Relaxed structures: amorphous Ti32Zr26W24B18

A learned potential made each cell by melting and quenching, and DFT then relaxed it at 0 K.

A cell of the glass, with its volume free (18 B, 32 Ti, 24 W and 26 Zr atoms), relaxed in r2SCAN:
100
Lattice="11.8271 0 0 0 11.8271 0 0 0 11.8271" pbc="T T T"
Ti 11.795 11.618 0.045
W 11.707 4.873 0.122
W 9.698 6.787 0.157
W 10.709 9.348 0.221
Ti 6.421 10.55 0.213
W 3.181 10.975 0.321
Zr 4.222 1.844 0.406
Zr 1.341 2.293 0.718
B 6.395 5.477 0.717
B 8.583 8.703 0.903
B 1.108 9.901 0.972
Ti 0.445 7.477 1.097
Zr 8.599 3.984 1.351
B 4.796 9.356 1.428
Zr 7.206 1.127 1.492
B 10.954 3.403 1.646
Zr 2.493 5.202 1.618
W 4.895 7.106 1.638
Ti 9.136 10.721 1.89
W 7.752 6.669 2.023
Ti 2.698 8.754 2.079
Ti 1.815 11.726 2.436
W 6.943 9.219 2.451
Ti 4.626 11.382 2.491
Zr 10.838 1.187 2.559
W 10.633 5.568 2.577
Zr 5.531 4.368 2.666
Ti 9.867 8.235 2.878
W 11.809 9.986 2.857
Ti 3.213 2.444 3.245
B 10.185 3.477 3.333
Ti 0.697 3.679 3.27
B 6.074 6.902 3.615
W 5.549 1.676 3.705
W 3.623 6.568 3.776
W 4.904 9 3.957
Zr 0.643 7.184 4.065
Zr 8.18 2.171 4.221
Zr 8.021 5.321 4.493
Ti 6.699 11.251 4.507
Zr 9.692 10.84 4.828
Ti 7.504 8.345 4.977
Ti 0.874 11.483 5.047
Ti 2.674 9.26 5.081
Ti 10.804 2.036 5.418
W 1.617 2.087 5.359
Zr 2.413 4.7 5.395
Zr 11.22 4.719 5.544
Zr 3.798 0.221 5.595
Zr 5.109 3.409 5.716
W 9.809 6.994 5.699
Zr 5.189 6.665 5.996
Zr 11.467 9.173 6.507
B 7.865 10.628 6.521
B 7.709 6.56 6.699
Ti 1.774 7.216 6.747
W 8.83 1.009 6.772
Zr 5.465 9.737 6.808
Ti 8.829 3.832 6.911
Zr 6.253 0.927 7.161
W 11.517 0.279 7.328
B 1.948 0.854 7.279
W 8.724 8.683 7.423
B 9.608 10.765 7.394
W 2.077 10.439 7.621
Ti 1.414 3.094 7.807
Zr 6.513 4.55 8.218
Zr 3.458 5.478 8.367
Ti 9.206 6.278 8.404
Zr 4.016 2.209 8.522
Ti 10.687 2.518 8.453
W 3.36 8.336 8.471
B 0.955 8.727 8.511
Zr 0.146 5.258 8.629
B 9.628 0.199 8.712
Zr 6.386 7.547 8.689
W 7.653 10.81 8.846
B 1.602 7.237 9.086
Ti 8.176 2.019 9.162
W 11.066 10.23 9.33
Zr 4.33 10.942 9.393
B 10.898 0.586 9.804
Zr 1.486 0.86 9.753
Ti 11.368 7.505 10.014
B 6.303 9.502 10.093
B 0.163 3.364 10.224
Ti 9.493 4.231 10.224
Ti 8.656 8.729 10.247
Ti 6.311 0.834 10.462
Ti 2.354 3.98 10.557
Ti 1.619 9.438 10.627
W 7.585 5.773 10.702
Ti 4.695 5.664 11.035
W 2.226 6.606 11.046
Ti 9.064 11.717 11.022
Ti 4.232 8.565 11.078
Ti 6.375 3.457 11.217
B 8.263 2.274 11.369
W 10.484 2.193 11.503
Ti 6.666 7.841 11.714

A cell of the glass, with its volume free (18 B, 32 Ti, 24 W and 26 Zr atoms), relaxed in r2SCAN:
100
Lattice="11.8011 0 0 0 11.8011 0 0 0 11.8011" pbc="T T T"
Ti 0.438 8.989 0.044
Ti 5.884 9.783 0.049
Zr 7.305 7.275 0.118
Zr 3.301 3.673 0.305
W 1.94 6.729 0.488
Ti 1.772 11.52 0.51
W 9.235 4.864 0.584
Ti 8.973 9.645 0.694
Ti 10.779 11.695 0.944
W 4.981 5.744 1.024
Zr 7.555 0.513 1.099
W 9.96 2.392 1.093
Ti 6.765 3.615 1.534
B 0.31 1.507 1.712
B 7.566 5.603 1.729
W 2.448 1.685 2.013
B 2.922 5.556 1.965
Zr 11.357 6.797 2.099
Zr 0.688 4.007 2.211
Zr 4.355 10.935 2.228
Zr 4.289 7.884 2.253
Ti 1.749 8.962 2.265
W 7.334 9.522 2.479
W 8.851 7.297 2.595
Zr 5.089 2.001 2.714
Ti 10.701 9.593 2.881
Ti 8.987 4.275 3.09
W 8.924 11.501 3.401
W 4.168 4.641 3.505
B 6.52 11.651 3.501
Zr 6.575 6.357 3.594
Zr 1.427 11.521 3.685
Zr 10.886 1.875 3.814
W 7.63 1.933 4.012
B 6.267 3.836 3.989
Zr 1.82 6.285 4.025
Ti 2.503 2.519 4.408
W 3.297 9.381 4.698
Zr 6.008 9.4 4.727
Ti 4.528 0.298 4.883
Zr 10.339 5.971 4.938
Zr 0.551 8.584 5.131
B 5.594 4.96 5.338
Ti 4.193 6.95 5.333
Zr 9.115 9.038 5.529
Ti 7.876 4.18 5.563
Zr 10.883 11.306 5.601
W 5.2 2.786 5.744
B 0.733 1.303 5.796
W 7.231 0.012 5.853
Ti 0.367 3.618 5.975
Ti 3.13 4.586 6.05
B 7.234 2.107 6.469
Zr 7.349 6.868 6.515
B 5.004 10.727 6.639
Zr 9.664 2.166 6.782
Zr 2.461 10.949 6.919
W 2.482 2.014 7.035
B 10.626 7.409 6.961
Ti 0.733 6.005 7.096
W 4.803 8.572 7.326
Ti 9.822 5.19 7.498
W 11.582 9.357 7.618
W 7.007 9.93 7.609
Ti 5.155 0.973 7.798
B 1.876 3.987 7.808
Zr 4.977 5.69 7.829
Ti 2.419 7.887 7.787
Ti 9.394 11.058 7.935
Ti 7.207 3.696 8.106
Ti 0.207 0.666 8.223
Ti 7.656 1.055 8.636
B 7.322 5.97 8.745
W 4.108 3.149 8.795
Ti 11.605 3.672 8.826
Zr 9.087 8.137 8.794
B 1.879 2.886 9.13
B 9.291 3.086 9.109
Ti 4.567 10.355 9.228
W 6.453 7.96 9.321
W 0.044 7.232 9.431
Ti 2.691 0.733 9.539
W 1.616 9.971 9.547
B 6.102 2.443 9.594
Zr 2.39 5.357 9.707
Ti 9.086 5.294 9.952
W 10.752 10.121 10.048
Ti 7.886 10.633 10.23
Ti 9.964 1.015 10.252
B 2.003 7.862 10.326
Zr 5.9 4.743 10.502
Ti 4.262 7.533 10.487
B 0.38 11.751 10.464
B 10.156 3.321 10.716
W 7.907 2.685 10.852
Zr 5.085 1.035 11.221
Zr 0.644 2.246 11.218
Ti 11.702 5.099 11.307
Ti 10.142 7.425 11.433
W 3.188 9.556 11.644

A cell of the glass, with its volume free (18 B, 32 Ti, 24 W and 26 Zr atoms), relaxed in r2SCAN:
100
Lattice="11.831 0 0 0 11.831 0 0 0 11.831" pbc="T T T"
W 1.589 10.746 0.108
Ti 4.027 0.742 0.22
W 5.87 10.6 0.163
Zr 6.828 6.098 0.272
Zr 10.188 6.559 0.304
Zr 4.966 3.62 0.5
B 8.01 11.574 0.658
Zr 3.604 6.329 0.868
W 3.448 9.202 0.946
Zr 10.446 10.717 0.894
Ti 11.149 3.474 0.963
Ti 1.031 7.733 1.259
Ti 2.082 4.037 1.501
Ti 7.932 3.354 1.711
B 8.098 7.793 1.91
Ti 6.386 0.946 2.001
W 5.798 8.181 1.971
Zr 0.674 1.028 2.136
W 7.558 10.117 2.32
Ti 11.756 5.513 2.559
W 9.123 0.519 2.676
Zr 4.429 10.985 2.803
Zr 8.856 5.65 2.922
Zr 10.399 8.471 2.916
Ti 1.244 9.884 2.908
Ti 5.408 5.545 3.144
Zr 3.672 2.129 3.151
B 0.752 3.299 3.225
Ti 10.417 2.757 3.691
W 3.748 8.512 3.848
B 7.173 4.447 3.94
Ti 1.627 6.916 3.921
Ti 7.514 2.078 4.033
B 5.917 9.351 4.012
B 9.093 10.44 3.985
Ti 7.907 8.191 4.212
W 11.223 11.229 4.151
B 5.717 7.576 4.335
B 5.473 1.171 4.572
Ti 2.764 4.159 4.715
W 7.094 11.249 4.674
W 5.489 3.559 5.006
W 0.266 4.651 5.081
Zr 0.92 1.805 5.196
Ti 10.235 6.492 5.372
W 4.678 11.035 5.463
Ti 9.447 0.776 5.648
Ti 8.516 3.764 5.638
W 7.018 6.015 5.603
B 2.327 8.366 5.571
W 0.109 8.81 5.61
Zr 1.939 10.889 5.707
Zr 4.052 6.505 5.906
W 9.402 9.666 6.061
W 3.639 1.671 6.171
B 11.254 11.075 6.406
B 8.497 7.582 6.49
Zr 6.147 8.768 6.491
W 10.66 3.153 6.74
W 1.184 6.711 6.747
Zr 6.353 1.752 6.866
B 6.8 4.286 7.158
B 10.278 7.849 7.157
B 11.58 5.066 7.311
Ti 4.442 4.124 7.421
Ti 7.307 11.047 7.532
Ti 1.764 3.827 7.569
Ti 11.709 1.15 7.829
Zr 9.011 5.431 7.89
Ti 2.819 8.98 7.887
W 4.502 11.323 7.915
Ti 11.639 9.611 8.199
W 9.711 11.538 8.185
Zr 2.077 0.362 8.606
Zr 8.665 2.378 8.622
Zr 6.251 6.54 8.567
Zr 8.747 8.576 8.811
Ti 3.328 6.284 8.923
Zr 11.56 6.719 9.126
Ti 4.367 1.97 9.303
W 6.066 9.591 9.358
W 6.118 4.046 9.453
Zr 11.364 3.656 9.557
B 1.372 10.075 9.787
B 10.02 10.225 10.011
B 5.551 11.746 9.997
Ti 8.06 11.307 10.237
W 2.967 4.213 10.292
Ti 3.602 10.474 10.279
Ti 11.582 11.787 10.334
B 4.876 5.537 10.607
Ti 2.093 8.025 10.589
Zr 8.711 4.291 10.873
Ti 4.947 7.997 10.854
Ti 11.489 8.928 10.997
Zr 6.765 1.783 11.092
Zr 1.578 2.089 11.218
W 0.87 5.344 11.411
Zr 8.175 8.895 11.649
Ti 9.501 1.502 11.69

A cell of the glass, with its volume free (18 B, 32 Ti, 24 W and 26 Zr atoms), relaxed in r2SCAN:
100
Lattice="11.8359 0 0 0 11.8359 0 0 0 11.8359" pbc="T T T"
B 10.029 4.308 0.004
Ti 7.548 7.901 0.289
W 0.209 9.859 0.257
Zr 6.365 5.34 0.428
W 4.255 0.2 0.479
Zr 1.918 5.355 0.72
W 9.303 9.824 0.732
Ti 4.577 7.603 0.787
Zr 10.459 0.513 0.952
B 11.3 4.793 1.095
W 9.106 5.882 1.203
Ti 7.021 11.751 1.197
Zr 5.707 2.549 1.298
Ti 11.254 7.312 1.413
W 1.941 8.347 1.74
W 9.862 3.254 1.981
B 8.92 7.961 2.158
Ti 4.212 10.028 2.235
Ti 1.571 11.128 2.228
Zr 0.694 2.748 2.403
Ti 3.138 1.637 2.543
B 8.847 11.216 2.61
Zr 4.28 4.702 2.673
W 6.714 6.908 2.703
Ti 7.143 9.4 2.735
B 1.832 6.372 2.856
Ti 8.001 1.609 3.049
Zr 10.703 9.548 3.045
Ti 11.33 5.296 3.287
Zr 7.694 4.485 3.399
Ti 5.319 0.456 3.615
B 2.482 9.507 3.721
B 1.161 0.792 3.788
B 5.647 2.851 3.752
Ti 3.764 7.479 3.789
Zr 10.522 0.771 4.006
W 9.501 6.982 4.102
Ti 0.862 7.728 4.297
W 7.423 11.155 4.615
Zr 2.03 4.908 4.763
W 2.877 11.619 4.814
Ti 9.93 3.455 5.008
Ti 0.517 10.604 4.97
W 4.636 9.583 5.071
Zr 5.261 5.091 5.206
Ti 3.935 2.421 5.362
B 10.748 8.209 5.394
B 2.338 9.147 5.385
Zr 0.879 2.321 5.606
Zr 7.283 8.096 5.593
Zr 7.009 2.089 5.669
Ti 9.662 10.203 5.651
B 4.963 7.526 5.889
Ti 11.264 5.962 6.017
Ti 5.05 11.773 6.465
Zr 8.179 5.112 6.809
Zr 2.699 7.034 6.768
B 2.807 0.859 6.891
Ti 9.768 1.082 6.85
W 0.417 8.874 6.92
Ti 0.615 0.028 7.315
B 5.868 3.81 7.252
B 1.149 4.831 7.289
Ti 7.67 10.989 7.311
W 9.542 7.841 7.39
Ti 2.774 10.23 7.361
W 3.465 4.433 7.556
Ti 5.559 6.168 7.646
Zr 5.25 8.942 7.998
Ti 4.601 2.076 8.089
B 7.381 7.411 8.144
Zr 10.814 3.927 8.245
W 10.202 10.31 8.318
Ti 7.528 2.339 8.385
Ti 1.672 2.527 8.375
Ti 0.023 6.996 8.558
B 2.11 8.392 8.73
W 5.622 11.463 9.01
Ti 2.998 0.291 9.306
W 1.645 4.928 9.503
W 8.079 9.048 9.536
W 0.699 9.977 9.454
Zr 11.176 0.852 9.621
Zr 5.638 4.243 9.699
Ti 3.586 6.626 9.77
Zr 8.544 5.908 9.885
Zr 8.342 0.044 10.134
W 5.993 7.324 10.129
Ti 5.81 1.546 10.599
W 10.333 8.177 10.564
B 10.442 10.507 10.582
W 11.291 5.775 10.906
W 1.318 7.61 10.931
Zr 3.073 9.64 10.865
Zr 3.195 2.893 11.089
Zr 0.08 3.011 11.202
W 5.618 9.937 11.182
Zr 8.363 2.821 11.352
B 7.561 10.14 11.554
Ti 1.608 0.407 11.656

A cell of the glass, with its volume free (18 B, 32 Ti, 24 W and 26 Zr atoms), relaxed in r2SCAN:
100
Lattice="11.8002 0 0 0 11.8002 0 0 0 11.8002" pbc="T T T"
W 4.087 2.629 0.233
Zr 9.153 3.953 0.246
B 0.15 5.392 0.214
Zr 3.763 6.068 0.223
Ti 6.328 3.891 0.349
Ti 1.905 4.157 0.719
W 1.042 7.272 1.049
W 8.071 6.469 1.07
Ti 0.822 10.507 1.065
Ti 3.722 8.881 1.511
Zr 11.024 1.492 1.647
Zr 10.37 8.548 1.83
W 8.958 10.982 1.829
Ti 7.87 1.643 2.014
B 4.016 4.31 1.967
W 2.924 11.671 1.96
Ti 6.738 8.861 2.071
Ti 5.533 11.609 2.216
Zr 11.055 4.908 2.354
Ti 5.781 6.024 2.352
Ti 2.456 6.08 2.828
Ti 5.477 2.781 2.893
Zr 2.655 2.55 3.159
Zr 8.043 4.254 3.324
Ti 1.694 8.985 3.301
B 3.819 10.22 3.432
B 9.027 0.597 3.68
Ti 10.792 10.84 3.72
W 4.497 7.815 3.851
Zr 8.326 7.266 3.965
Zr 11.471 7.04 4.116
Ti 7.608 10.69 4.094
B 5.425 10.022 4.174
W 1.723 11.786 4.215
W 4.473 0.372 4.577
Zr 10.226 2.398 4.585
Ti 3.95 4.793 4.589
B 0.922 2.197 4.784
Ti 7.015 1.793 5.02
W 1.142 4.526 4.985
B 4.738 2.605 5.065
W 2.172 6.981 5.337
Zr 6.381 5.445 5.567
W 6.384 8.471 5.744
Zr 3.502 9.561 5.738
Ti 10.184 4.795 5.811
Zr 0.178 9.451 5.811
W 9.367 0.032 5.886
B 4.419 7.016 5.927
W 0.117 0.629 6.181
B 0.221 2.855 6.256
Ti 9.008 9.329 6.281
Zr 2.742 2.321 6.422
B 5.088 1.521 6.488
Zr 6.39 11.193 6.691
B 4.077 0.059 6.764
W 8.084 3.582 6.839
Zr 11.581 6.693 7.021
B 8.093 1.32 7.145
W 8.395 6.726 7.069
B 6.544 1.828 7.369
W 2.066 11.249 7.418
Ti 5.215 3.63 7.533
Ti 3.183 5.655 7.471
W 0.823 4.264 7.848
W 5.536 7.038 7.936
Zr 10.28 2.235 7.966
B 7.006 5.173 8.167
Zr 1.811 8.432 8.262
W 11.361 10.826 8.277
Ti 7.296 8.927 8.619
Zr 4.347 9.725 8.643
Ti 1.289 1.574 8.837
Ti 9.7 5.021 8.757
Zr 4.434 1.102 8.918
Zr 9.976 8.234 8.913
Zr 8.418 11.565 9.046
Ti 7.412 3.002 9.307
B 3.757 7.208 9.507
W 2.959 3.597 9.583
B 6.073 10.925 9.706
W 5.229 5.242 9.81
Zr 1.318 6.08 9.998
W 7.748 6.41 9.962
B 5.228 3.07 10.073
Ti 1.635 10.864 10.104
Ti 11.294 0.761 10.45
Zr 11.621 3.519 10.598
Ti 0.007 8.691 10.881
Zr 5.647 8.221 10.967
W 2.665 8.581 10.998
Ti 6.272 1.302 11.324
Ti 8.884 1.383 11.314
W 10.231 6.5 11.366
Ti 8.528 8.675 11.439
Ti 10.201 10.759 11.358
Zr 4.166 11.136 11.385
Ti 1.911 1.467 11.605
B 6.26 6.011 11.673
Ti 7.137 10.776 11.761

A cell of the glass, with its volume free (18 B, 32 Ti, 24 W and 26 Zr atoms), relaxed in r2SCAN:
100
Lattice="11.8375 0 0 0 11.8375 0 0 0 11.8375" pbc="T T T"
Ti 4.578 6.547 0.07
Ti 7.874 7.192 0.341
B 9.236 9.076 0.438
Ti 3.706 9.428 0.389
B 7.497 9.428 0.393
Zr 9.249 11.735 0.427
W 2.174 5.125 0.517
Ti 6.082 11.257 0.456
W 3.302 0.282 0.622
Zr 10.698 6.382 0.871
Zr 1.36 7.884 0.941
Ti 1.789 2.366 0.961
Ti 8.658 3.087 1.102
Ti 0.611 11.274 1.486
W 5.717 8.38 1.602
Zr 5.578 2.066 1.836
W 11.03 2.048 1.917
Zr 6.288 5.575 2.357
W 7.946 0.933 2.619
Ti 0.777 4.585 2.591
Zr 10.867 9.011 2.603
Zr 7.79 9.835 2.623
Ti 3.538 3.819 2.679
W 2.797 9.49 2.732
B 3.428 1.323 2.833
Ti 9.636 4.634 2.823
Ti 3.384 6.574 2.803
Ti 4.874 11.2 2.761
B 2.427 11.722 2.8
B 9.498 2.344 3.507
Ti 10.424 0.162 3.59
W 1.388 1.752 3.633
Ti 8.635 7.12 3.642
Zr 7.304 3.183 4.142
Zr 5.095 8.651 4.402
Ti 11.203 6.179 4.528
Ti 1.673 8.079 4.504
Ti 0.947 10.821 4.537
W 3.428 11.57 4.81
Ti 4.392 2.231 4.885
Zr 6.605 0.097 5.046
W 5.232 4.911 4.963
Zr 11.179 3.243 5.121
Zr 2.317 4.497 5.107
Zr 8.701 9.731 5.268
B 11.524 0.816 5.475
W 9.234 1.336 5.629
Ti 8.781 4.943 5.639
W 11.157 8.429 5.657
Ti 7.001 7.041 5.902
B 9.279 7.118 5.91
B 4.954 10.464 5.892
Zr 1.815 1.64 6.471
B 1.118 9.423 6.49
W 11.042 10.817 6.704
Ti 6.741 2.31 6.835
Zr 4.278 6.618 6.793
Ti 3.281 9.402 6.859
Zr 1.473 6.705 7.029
W 3.99 3.439 7.222
Zr 4.569 0.46 7.389
W 10.735 6.156 7.443
B 8.526 6.374 7.439
Ti 9.216 3.054 7.665
W 9.148 8.542 7.747
Zr 6.163 9.514 7.656
Zr 6.522 4.883 7.772
Zr 8.526 11.704 7.874
W 11.198 1.216 7.956
W 1.706 11.153 8.001
Zr 0.423 3.638 8.477
W 0.184 8.802 8.497
B 7.599 1.81 8.961
B 10.22 10.008 9.022
B 11.69 10.981 9.243
Ti 5.382 2.578 9.307
Ti 3.331 4.766 9.284
Zr 6.89 7.156 9.275
B 7.628 3.395 9.412
Zr 3.097 8.044 9.64
Ti 2.755 1.663 9.696
Zr 9.331 5.134 9.738
Ti 6.558 11.782 9.697
W 4.144 11.022 9.905
B 10.144 11.563 9.933
Zr 0.676 5.989 9.998
W 9.52 1.948 10.087
Ti 10.134 7.76 10.218
W 8.315 9.697 10.157
B 0.727 8.319 10.539
Ti 1.755 10.451 10.614
B 1.739 3.588 10.695
W 5.769 9.032 10.738
Ti 0.137 0.862 10.873
B 4.908 1.103 11.104
Ti 6.811 4.694 11.159
W 7.14 2.009 11.274
W 11.127 9.847 11.29
Zr 4.185 3.452 11.591
Ti 11.383 3.64 11.701
